Relaxed structures from a DFT study of Mo on S's site in free-standing monolayer 2H-MoS2

They can include metastable forms and reference structures, such as a clean host or a free molecule. Learned potentials proposed many of the starting structures, and made any amorphous part.

A slab (Mo37S71, charge +2), relaxed in HSE06:
108
Lattice="18.902 0 0 -9.451 16.3696 0 0 0 19" pbc="T T F"
S -0.006 1.815 7.799
S 15.681 1.789 7.896
S -1.566 4.633 7.866
S -7.796 15.424 7.867
S 7.814 15.413 7.896
S 3.131 1.842 7.967
S 6.292 1.835 8.014
S 9.445 1.83 8.025
S 12.592 1.837 8.01
S 1.586 4.518 7.967
S 4.726 4.547 8.014
S 7.868 4.549 8.027
S 11.013 4.55 8.017
S 14.157 4.554 7.977
S -3.158 7.29 7.984
S 0.018 7.306 7.975
S 3.16 7.259 8.014
S 6.299 7.267 8.027
S 9.443 7.27 8.021
S 12.592 7.278 8.005
S -4.724 10.004 8
S -1.567 10.015 7.998
S 1.591 10.011 8.011
S 4.732 9.992 8.025
S 7.872 9.99 8.017
S 11.025 9.994 8.005
S -6.291 12.718 7.984
S -3.136 12.733 7.998
S 0.013 12.739 8.012
S 3.16 12.73 8.018
S 6.312 12.714 8.01
S 9.447 12.711 7.977
S 4.706 15.448 7.998
S -4.69 15.46 7.976
S -1.561 15.47 8.011
S 1.579 15.469 8.018
Mo 17.306 2.752 9.315
Mo 9.462 16.339 9.314
Mo 3.151 0.013 9.484
Mo 6.301 0.007 9.549
Mo 15.757 0.003 9.505
Mo 1.466 2.665 9.482
Mo 14.201 2.747 9.525
Mo -3.144 5.443 9.503
Mo 0.012 5.45 9.484
Mo -4.724 8.184 9.548
Mo -1.57 8.183 9.532
Mo 1.582 8.181 9.549
Mo -6.301 10.914 9.548
Mo -3.147 10.915 9.548
Mo -4.724 13.646 9.532
Mo -7.884 13.653 9.502
Mo 7.905 13.652 9.525
Mo 9.456 0.009 9.569
Mo 12.614 0.011 9.559
Mo 4.692 2.73 9.553
Mo 7.864 2.732 9.574
Mo 11.026 2.736 9.571
Mo 3.135 5.426 9.553
Mo 6.292 5.451 9.577
Mo 9.447 5.457 9.575
Mo 12.602 5.459 9.553
Mo 4.724 8.172 9.574
Mo 7.875 8.18 9.575
Mo 11.024 8.183 9.562
Mo 0.008 10.915 9.555
Mo 3.161 10.913 9.568
Mo 6.308 10.909 9.57
Mo 9.454 10.912 9.553
Mo -1.569 13.647 9.556
Mo 1.587 13.648 9.565
Mo 4.742 13.646 9.559
S -1.512 4.464 10.993
S -7.916 15.555 10.993
S 3.046 1.799 11.056
S 6.269 1.818 11.107
S 9.448 1.825 11.12
S 12.632 1.839 11.097
S 15.844 1.801 11.097
S 1.506 4.467 11.056
S 4.7 4.532 11.114
S 7.869 4.546 11.127
S 11.033 4.555 11.117
S 14.2 4.558 11.078
S 3.134 7.248 11.107
S -3.136 7.251 11.074
S 0 7.251 11.066
S 6.296 7.269 11.127
S 9.454 7.277 11.122
S 12.608 7.277 11.104
S -4.722 10.005 11.096
S -1.573 9.996 11.093
S 1.578 9.997 11.106
S 4.729 9.998 11.12
S 7.886 10.005 11.117
S 11.031 10.008 11.104
S -3.156 12.737 11.093
S 0.004 12.734 11.107
S 3.166 12.737 11.112
S 6.334 12.748 11.097
S 9.473 12.746 11.077
S -6.315 12.756 11.074
S -4.746 15.472 11.067
S -1.579 15.465 11.107
S 1.588 15.47 11.112
S 4.747 15.472 11.09
S 7.907 15.548 11.097
Mo -0.652 1.442 11.201

A slab (Mo37S71, charge +1, net moment 1 μB), relaxed in HSE06:
108
Lattice="18.902 0 0 -9.451 16.3696 0 0 0 19" pbc="T T F"
S -0.002 1.818 7.744
S 3.218 1.799 7.828
S 1.563 4.617 7.838
S -7.826 15.409 7.828
S 7.808 15.434 7.838
S 15.756 1.837 7.915
S -1.591 4.532 7.915
S 4.734 4.555 7.944
S -0.017 7.304 7.936
S 9.448 12.719 7.944
S -4.693 15.44 7.92
S 4.691 15.458 7.936
S 6.305 1.84 7.959
S 9.451 1.831 7.982
S 12.602 1.834 7.971
S 7.879 4.554 7.982
S 11.024 4.552 7.989
S 14.167 4.551 7.97
S -3.164 7.265 7.971
S 3.153 7.285 7.953
S 6.302 7.279 7.977
S 9.45 7.275 7.99
S 12.594 7.273 7.989
S -4.737 9.995 7.982
S -1.589 10.009 7.968
S 1.569 10.012 7.963
S 4.723 10.004 7.972
S 7.872 9.999 7.978
S 11.021 9.996 7.982
S -6.318 12.715 7.959
S -3.155 12.723 7.964
S -0.008 12.735 7.968
S 3.139 12.731 7.963
S 6.292 12.723 7.953
S -1.571 15.466 7.965
S 1.563 15.468 7.968
Mo 0.019 0.006 9.269
Mo 1.578 2.707 9.268
Mo 3.145 0.002 9.408
Mo 15.748 0.019 9.441
Mo -1.483 2.673 9.423
Mo -0.019 5.448 9.441
Mo 6.29 0.009 9.496
Mo 9.445 0.007 9.522
Mo 12.599 0.007 9.507
Mo 4.691 2.737 9.477
Mo 7.867 2.735 9.527
Mo 11.031 2.733 9.532
Mo 14.202 2.733 9.505
Mo 3.134 5.438 9.468
Mo 15.759 5.43 9.505
Mo 6.291 5.456 9.52
Mo 9.447 5.458 9.539
Mo 12.603 5.454 9.535
Mo -1.583 8.182 9.507
Mo 1.567 8.181 9.497
Mo 4.717 8.182 9.518
Mo 7.871 8.186 9.532
Mo 11.021 8.185 9.539
Mo 14.174 8.177 9.532
Mo -3.161 10.913 9.521
Mo -0.009 10.914 9.515
Mo 3.145 10.915 9.515
Mo 6.298 10.92 9.519
Mo 9.445 10.92 9.521
Mo 12.59 10.915 9.527
Mo -4.74 13.644 9.496
Mo -1.586 13.646 9.514
Mo 1.569 13.646 9.515
Mo 4.723 13.649 9.497
Mo 7.882 13.663 9.469
Mo 11 13.665 9.477
S 1.498 4.437 10.946
S 7.932 15.58 10.946
S 3.001 1.784 11.008
S 6.258 1.827 11.044
S 15.852 1.807 11.008
S -1.516 4.464 11.008
S 4.688 4.541 11.038
S -0.006 7.245 11.026
S 3.127 7.244 11.041
S -6.33 12.763 11.044
S 6.315 12.766 11.041
S 9.437 12.766 11.038
S -4.761 15.479 11.011
S 4.747 15.478 11.027
S -7.921 15.605 11.008
S 9.446 1.821 11.075
S 12.629 1.819 11.062
S 7.861 4.548 11.079
S 11.028 4.545 11.086
S 14.197 4.534 11.067
S -3.138 7.249 11.062
S 6.286 7.274 11.073
S 9.444 7.278 11.087
S 12.603 7.272 11.085
S -4.731 10.004 11.075
S -1.581 9.998 11.063
S 1.568 9.995 11.057
S 4.718 10.006 11.065
S 7.869 10.015 11.073
S 11.017 10.014 11.079
S -3.169 12.742 11.058
S -0.009 12.736 11.062
S 3.153 12.74 11.057
S -1.594 15.469 11.058
S 1.576 15.466 11.063
Mo 0.498 1.53 11.256

A slab (Mo37S71, charge +1, net moment 1 μB), relaxed in HSE06:
108
Lattice="18.902 0 0 -9.451 16.3696 0 0 0 19" pbc="T T F"
S -0.007 1.815 7.744
S 15.676 1.797 7.827
S -1.571 4.614 7.837
S -7.815 15.43 7.837
S 7.819 15.406 7.827
S 3.138 1.834 7.916
S 1.582 4.528 7.916
S 14.159 4.551 7.943
S 0.009 7.3 7.936
S 9.447 12.715 7.943
S 4.685 15.437 7.919
S -4.699 15.455 7.936
S 6.292 1.831 7.971
S 9.443 1.828 7.982
S 12.589 1.837 7.959
S 4.727 4.548 7.97
S 7.87 4.549 7.989
S 11.015 4.55 7.982
S -3.161 7.282 7.952
S 3.156 7.262 7.971
S 6.3 7.269 7.989
S 9.444 7.271 7.99
S 12.592 7.275 7.977
S -4.731 10.001 7.972
S -1.576 10.009 7.963
S 1.581 10.005 7.968
S 4.729 9.992 7.981
S 7.873 9.992 7.981
S 11.022 9.996 7.977
S -6.3 12.72 7.952
S -3.146 12.728 7.963
S 0.001 12.732 7.968
S 3.147 12.72 7.964
S 6.31 12.711 7.959
S -1.57 15.464 7.968
S 1.563 15.463 7.964
Mo 18.876 0.001 9.268
Mo 17.315 2.705 9.268
Mo 3.146 0.015 9.441
Mo 15.749 -0.001 9.407
Mo 1.474 2.67 9.424
Mo 0.011 5.445 9.441
Mo 6.295 0.003 9.507
Mo 9.45 0.004 9.521
Mo 12.605 0.006 9.495
Mo 4.692 2.73 9.506
Mo 7.864 2.729 9.532
Mo 11.027 2.732 9.527
Mo 14.204 2.734 9.476
Mo 3.135 5.426 9.505
Mo 15.76 5.435 9.468
Mo 6.291 5.451 9.535
Mo 9.447 5.455 9.539
Mo 12.603 5.453 9.52
Mo -1.574 8.178 9.497
Mo 1.575 8.178 9.507
Mo 4.721 8.173 9.531
Mo 7.873 8.182 9.539
Mo 11.023 8.183 9.532
Mo 14.177 8.179 9.518
Mo -3.152 10.912 9.514
Mo 0.001 10.911 9.514
Mo 3.153 10.91 9.521
Mo 6.304 10.912 9.526
Mo 9.449 10.917 9.52
Mo 12.596 10.916 9.518
Mo -4.731 13.645 9.497
Mo -1.576 13.643 9.515
Mo 1.578 13.643 9.513
Mo 4.732 13.641 9.495
Mo 7.894 13.662 9.476
Mo 11.012 13.659 9.468
S -1.507 4.435 10.946
S -7.939 15.577 10.946
S 3.043 1.803 11.008
S 12.637 1.824 11.044
S 15.893 1.78 11.007
S 1.508 4.461 11.008
S 14.206 4.538 11.037
S -3.135 7.241 11.04
S -0.002 7.242 11.026
S -6.323 12.762 11.041
S 6.323 12.76 11.044
S 9.458 12.762 11.037
S -4.755 15.474 11.026
S 4.753 15.476 11.01
S 7.913 15.601 11.007
S 6.265 1.816 11.062
S 9.448 1.818 11.075
S 4.697 4.531 11.068
S 7.866 4.542 11.086
S 11.033 4.545 11.079
S 3.13 7.246 11.062
S 6.292 7.269 11.085
S 9.45 7.275 11.087
S 12.608 7.271 11.072
S -4.726 10.003 11.064
S -1.576 9.992 11.056
S 1.573 9.995 11.062
S 4.723 10.001 11.074
S 7.878 10.011 11.079
S 11.025 10.012 11.072
S -3.16 12.737 11.056
S 0.001 12.732 11.061
S 3.162 12.739 11.058
S -1.584 15.462 11.063
S 1.587 15.466 11.058
Mo -0.506 1.524 11.256

A slab (Mo37S71, net moment 2 μB), relaxed in HSE06:
108
Lattice="18.902 0 0 -9.451 16.3696 0 0 0 19" pbc="T T F"
S -0.001 1.819 7.727
S 3.192 1.804 7.825
S 15.713 1.805 7.829
S -1.584 4.588 7.828
S 1.583 4.59 7.826
S -7.843 15.431 7.825
S 7.843 15.432 7.827
S 6.31 1.827 7.918
S 9.451 1.825 7.938
S 12.593 1.827 7.92
S 4.733 4.552 7.913
S 7.878 4.551 7.942
S 11.023 4.551 7.943
S 14.168 4.552 7.914
S -3.161 7.279 7.919
S 0 7.31 7.89
S 3.161 7.278 7.92
S 6.305 7.276 7.943
S 12.596 7.276 7.942
S -4.731 10 7.937
S -1.579 10.011 7.923
S 1.58 10.011 7.924
S 4.731 10.001 7.939
S 7.877 9.999 7.943
S 11.024 9.999 7.942
S -6.303 12.72 7.918
S -3.145 12.724 7.923
S 0.001 12.732 7.927
S 3.147 12.725 7.925
S 6.303 12.721 7.92
S 9.45 12.722 7.913
S -4.695 15.443 7.888
S 4.696 15.443 7.891
S -1.566 15.46 7.923
S 1.567 15.46 7.924
S 9.45 7.275 7.95
Mo 0.002 0.034 9.295
Mo -1.544 2.711 9.301
Mo 1.546 2.71 9.294
Mo 3.151 -0.001 9.39
Mo 15.752 0.001 9.393
Mo 4.706 2.725 9.442
Mo 14.196 2.726 9.444
Mo -3.139 5.441 9.443
Mo 3.137 5.44 9.444
Mo -0.001 5.456 9.392
Mo -7.883 13.659 9.442
Mo 7.884 13.66 9.444
Mo 6.299 0.001 9.458
Mo 9.451 0.001 9.478
Mo 12.603 0.001 9.46
Mo 7.871 2.729 9.484
Mo 11.031 2.729 9.484
Mo 6.295 5.453 9.484
Mo 9.451 5.456 9.496
Mo 12.606 5.453 9.483
Mo -4.723 8.18 9.484
Mo -1.576 8.183 9.459
Mo 1.575 8.183 9.459
Mo 4.723 8.18 9.485
Mo 7.875 8.185 9.496
Mo 11.026 8.185 9.495
Mo -6.303 10.917 9.483
Mo -3.151 10.913 9.477
Mo 0 10.912 9.473
Mo 3.151 10.913 9.479
Mo 6.304 10.917 9.485
Mo 9.451 10.92 9.483
Mo -4.727 13.642 9.458
Mo -1.576 13.642 9.473
Mo 1.576 13.642 9.474
Mo 4.728 13.642 9.46
S 3.038 1.802 10.935
S 15.864 1.804 10.938
S -1.507 4.459 10.937
S 1.503 4.455 10.937
S -7.918 15.564 10.935
S 7.92 15.567 10.938
S 6.269 1.817 11.009
S 9.451 1.817 11.029
S 12.633 1.817 11.01
S 4.696 4.529 11.004
S 7.867 4.542 11.036
S 11.035 4.543 11.037
S 14.205 4.531 11.004
S -3.133 7.249 11.009
S -0.001 7.247 10.982
S 3.133 7.248 11.01
S 6.292 7.27 11.037
S 9.451 7.275 11.045
S 12.61 7.27 11.036
S -4.724 10.005 11.029
S -1.574 9.995 11.018
S 1.573 9.995 11.019
S 4.724 10.005 11.03
S 7.877 10.014 11.037
S 11.026 10.014 11.036
S -3.157 12.738 11.017
S 0 12.732 11.021
S 3.157 12.738 11.019
S -6.315 12.76 11.008
S 6.316 12.761 11.01
S 9.452 12.765 11.004
S -4.75 15.474 10.98
S -1.584 15.463 11.018
S 1.584 15.463 11.019
S 4.751 15.475 10.983
Mo 0.017 1.813 11.273

A slab (Mo37S71, net moment 2 μB), relaxed in HSE06:
108
Lattice="18.902 0 0 -9.451 16.3696 0 0 0 19" pbc="T T F"
S -0.005 1.819 7.727
S 3.186 1.806 7.825
S 15.702 1.804 7.824
S -1.586 4.579 7.834
S 1.576 4.579 7.834
S -7.842 15.43 7.821
S 7.829 15.427 7.819
S 6.306 1.823 7.913
S 9.445 1.821 7.932
S 12.584 1.823 7.913
S 4.729 4.553 7.91
S 7.875 4.551 7.938
S 11.018 4.551 7.939
S 14.163 4.552 7.912
S -3.165 7.273 7.924
S -0.005 7.3 7.896
S 3.154 7.274 7.922
S 6.3 7.277 7.942
S 9.447 7.276 7.949
S 12.593 7.276 7.943
S -4.736 9.997 7.941
S -1.585 10.004 7.928
S 1.573 10.004 7.926
S 4.725 9.997 7.938
S 7.873 9.999 7.943
S 11.02 10 7.944
S -6.31 12.719 7.922
S -3.152 12.719 7.924
S -0.007 12.725 7.927
S 3.139 12.719 7.923
S 6.298 12.717 7.919
S 9.446 12.723 7.915
S -4.699 15.439 7.886
S 4.685 15.438 7.884
S -1.572 15.454 7.92
S 1.559 15.454 7.919
Mo -0.009 0.03 9.281
Mo -1.556 2.697 9.302
Mo 1.543 2.7 9.305
Mo 3.151 0.003 9.388
Mo 15.738 -0.001 9.385
Mo 4.706 2.725 9.437
Mo 14.185 2.723 9.438
Mo -0.004 5.447 9.4
Mo 3.134 5.435 9.444
Mo 15.759 5.433 9.446
Mo -7.889 13.663 9.444
Mo 7.876 13.66 9.442
Mo 7.867 2.726 9.478
Mo 11.024 2.726 9.479
Mo 6.291 5.452 9.48
Mo 9.446 5.455 9.493
Mo 12.601 5.452 9.482
Mo -1.58 8.176 9.464
Mo 1.57 8.177 9.463
Mo 4.718 8.177 9.485
Mo 7.871 8.185 9.495
Mo 11.022 8.184 9.496
Mo 14.174 8.177 9.487
Mo -3.156 10.909 9.481
Mo -0.006 10.907 9.476
Mo 3.145 10.908 9.479
Mo 6.298 10.915 9.485
Mo 9.446 10.92 9.485
Mo 12.593 10.916 9.487
Mo -4.732 13.64 9.459
Mo -1.581 13.638 9.472
Mo 1.569 13.637 9.471
Mo 4.72 13.639 9.456
Mo -3.155 16.368 9.454
Mo -0.006 16.367 9.473
Mo 3.142 16.367 9.454
S 3.047 1.805 10.934
S 15.844 1.8 10.933
S -1.511 4.444 10.942
S 1.506 4.449 10.941
S -7.924 15.579 10.933
S 7.908 15.574 10.931
S 6.267 1.815 11.004
S 9.445 1.814 11.024
S 12.623 1.813 11.004
S 4.695 4.527 11.002
S 7.863 4.54 11.032
S 11.029 4.539 11.033
S 14.197 4.525 11.003
S -3.138 7.242 11.013
S -0.004 7.24 10.988
S 3.129 7.243 11.011
S 6.288 7.267 11.036
S 9.446 7.273 11.044
S 12.604 7.267 11.037
S -4.729 10.002 11.032
S -1.579 9.99 11.022
S 1.568 9.99 11.021
S 4.718 10.002 11.03
S 7.871 10.013 11.037
S 11.02 10.013 11.038
S -3.163 12.736 11.019
S -0.006 12.729 11.021
S 3.151 12.735 11.017
S -6.321 12.762 11.01
S 6.308 12.76 11.008
S 9.445 12.768 11.004
S -4.753 15.475 10.979
S -1.589 15.461 11.015
S 1.576 15.46 11.014
S 4.74 15.472 10.977
Mo -0.021 1.733 11.273

A slab (Mo37S71, charge -1, net moment 3 μB), relaxed in HSE06:
108
Lattice="18.902 0 0 -9.451 16.3696 0 0 0 19" pbc="T T F"
S 0 1.817 7.71
S 3.193 1.799 7.755
S 6.313 1.818 7.84
S 12.59 1.818 7.84
S 15.709 1.799 7.755
S 4.733 4.55 7.833
S 14.169 4.55 7.833
S -1.58 4.591 7.755
S 1.581 4.591 7.755
S -3.156 7.284 7.839
S 0 7.306 7.818
S 3.157 7.284 7.839
S -1.576 10.011 7.849
S 1.577 10.011 7.849
S -6.295 12.72 7.84
S -3.143 12.725 7.85
S 3.143 12.725 7.85
S 6.295 12.72 7.84
S 9.451 12.722 7.833
S -7.838 15.431 7.755
S -4.698 15.443 7.818
S 4.698 15.443 7.819
S 7.839 15.431 7.755
S -1.566 15.455 7.85
S 1.567 15.455 7.85
S 9.451 1.818 7.859
S 7.879 4.546 7.86
S 11.024 4.546 7.86
S 6.303 7.276 7.86
S 9.451 7.274 7.867
S 12.6 7.276 7.86
S -4.726 10.002 7.858
S 4.726 10.002 7.858
S 7.875 10 7.86
S 11.027 10 7.86
S 0 12.731 7.854
Mo -1.575 2.727 9.238
Mo 1.575 2.727 9.238
Mo -9.451 16.368 9.237
Mo 0 5.457 9.325
Mo -6.299 16.367 9.325
Mo 6.299 16.367 9.325
Mo 4.715 2.722 9.362
Mo 7.873 2.725 9.403
Mo 11.03 2.725 9.403
Mo 14.188 2.722 9.362
Mo -3.14 5.448 9.362
Mo 3.14 5.448 9.362
Mo 6.296 5.452 9.399
Mo 9.451 5.454 9.411
Mo 12.606 5.452 9.399
Mo -4.722 8.182 9.403
Mo -1.574 8.185 9.384
Mo 1.574 8.185 9.384
Mo 4.722 8.182 9.403
Mo 7.875 8.184 9.411
Mo 11.028 8.184 9.411
Mo -6.3 10.916 9.403
Mo -3.149 10.912 9.402
Mo 0 10.913 9.4
Mo 3.149 10.912 9.402
Mo 6.3 10.916 9.403
Mo 9.451 10.917 9.399
Mo -4.723 13.64 9.385
Mo -1.574 13.64 9.401
Mo 1.575 13.64 9.401
Mo 4.724 13.64 9.385
Mo -7.877 13.652 9.362
Mo 7.877 13.652 9.362
Mo -3.149 16.367 9.385
Mo 0 16.367 9.403
Mo 3.149 16.367 9.385
S 3.051 1.812 10.864
S 6.273 1.816 10.932
S 12.63 1.816 10.932
S 15.852 1.812 10.864
S -1.521 4.462 10.863
S 1.521 4.462 10.863
S 4.699 4.531 10.921
S 14.203 4.531 10.921
S 0 7.248 10.91
S -3.135 7.251 10.931
S 3.135 7.251 10.931
S -1.573 9.995 10.945
S 1.574 9.995 10.945
S -3.156 12.736 10.945
S 0 12.73 10.949
S 3.156 12.736 10.945
S -6.313 12.755 10.932
S 6.313 12.755 10.932
S 9.451 12.761 10.921
S -7.921 15.548 10.863
S -4.748 15.472 10.91
S -1.582 15.461 10.945
S 1.583 15.461 10.945
S 4.748 15.472 10.91
S 7.921 15.548 10.863
S 9.451 1.815 10.951
S 7.867 4.541 10.952
S 11.035 4.541 10.952
S 6.293 7.269 10.952
S 9.451 7.274 10.959
S 12.61 7.269 10.952
S -4.724 10.003 10.951
S 4.724 10.003 10.95
S 7.877 10.012 10.952
S 11.026 10.012 10.952
Mo 0 1.815 11.29

A slab (Mo37S71, charge +2), relaxed in rev-vdW-DF2:
108
Lattice="19.0201 0 0 -9.5101 16.4719 0 0 0 19" pbc="T T F"
S 0 1.839 7.79
S 3.248 1.775 7.868
S 15.772 1.775 7.868
S -1.595 4.663 7.889
S 1.594 4.663 7.888
S 6.359 1.832 7.994
S 9.51 1.832 8.013
S 12.661 1.832 7.994
S 4.772 4.592 7.98
S 7.933 4.584 8.015
S 11.087 4.584 8.016
S 14.248 4.592 7.981
S -3.193 7.327 8.016
S 3.193 7.327 8.015
S 6.35 7.334 8.026
S 9.51 7.334 8.031
S 12.67 7.334 8.027
S -0.001 7.35 8.004
S -4.768 10.069 8.036
S -1.592 10.062 8.029
S 1.592 10.062 8.029
S 4.768 10.07 8.035
S 7.931 10.075 8.037
S 11.089 10.074 8.038
S -6.357 12.812 8.023
S -3.171 12.795 8.023
S 0 12.798 8.025
S 3.172 12.796 8.023
S 6.358 12.813 8.024
S 9.51 12.813 8.023
S -4.734 15.526 7.985
S -1.578 15.546 8.01
S 1.578 15.546 8.011
S 4.735 15.527 7.986
S -7.952 15.562 7.974
S 7.952 15.563 7.975
Mo 1.619 2.759 9.319
Mo 17.401 2.759 9.32
Mo 0.001 0.131 9.507
Mo 4.737 2.75 9.526
Mo 14.283 2.75 9.527
Mo -0.001 5.483 9.521
Mo 3.172 5.464 9.545
Mo 15.848 5.465 9.547
Mo -6.351 16.465 9.509
Mo 6.351 16.467 9.511
Mo 6.336 -0.001 9.563
Mo 9.51 -0.001 9.581
Mo 12.684 0 9.564
Mo 7.923 2.749 9.579
Mo 11.097 2.749 9.58
Mo 6.342 5.492 9.58
Mo 9.51 5.497 9.593
Mo 12.678 5.492 9.581
Mo -1.59 8.22 9.587
Mo 1.59 8.22 9.587
Mo 4.763 8.234 9.599
Mo 7.928 8.242 9.605
Mo 11.092 8.242 9.605
Mo 14.257 8.234 9.601
Mo -3.176 10.974 9.601
Mo 0 10.968 9.597
Mo 3.176 10.974 9.6
Mo 6.35 10.992 9.605
Mo 9.51 10.994 9.607
Mo 12.67 10.991 9.605
Mo -4.761 13.724 9.58
Mo -1.587 13.72 9.588
Mo 1.587 13.72 9.588
Mo 4.762 13.725 9.581
Mo -7.942 13.757 9.581
Mo 7.942 13.758 9.581
S 3.056 1.822 11.033
S 15.963 1.824 11.034
S 6.306 1.836 11.122
S 9.51 1.831 11.149
S 12.714 1.836 11.123
S -1.525 4.502 11.135
S 1.525 4.503 11.133
S 4.748 4.553 11.122
S 14.272 4.553 11.123
S -3.172 7.283 11.145
S 0 7.29 11.134
S 3.172 7.282 11.144
S -4.778 15.573 11.116
S -1.593 15.562 11.146
S 1.593 15.562 11.146
S 4.778 15.574 11.116
S -7.962 15.662 11.103
S 7.963 15.662 11.104
Mo 0.001 2.568 11.21
S 7.922 4.573 11.154
S 11.098 4.573 11.155
S 6.343 7.313 11.166
S 9.51 7.321 11.173
S 12.677 7.313 11.167
S -1.588 10.049 11.163
S 1.588 10.049 11.163
S -4.763 10.067 11.172
S 4.763 10.067 11.171
S 7.928 10.075 11.178
S 11.092 10.075 11.178
S -6.356 12.842 11.158
S -3.177 12.814 11.159
S 0 12.808 11.159
S 3.177 12.814 11.159
S 6.357 12.842 11.158
S 9.51 12.846 11.162
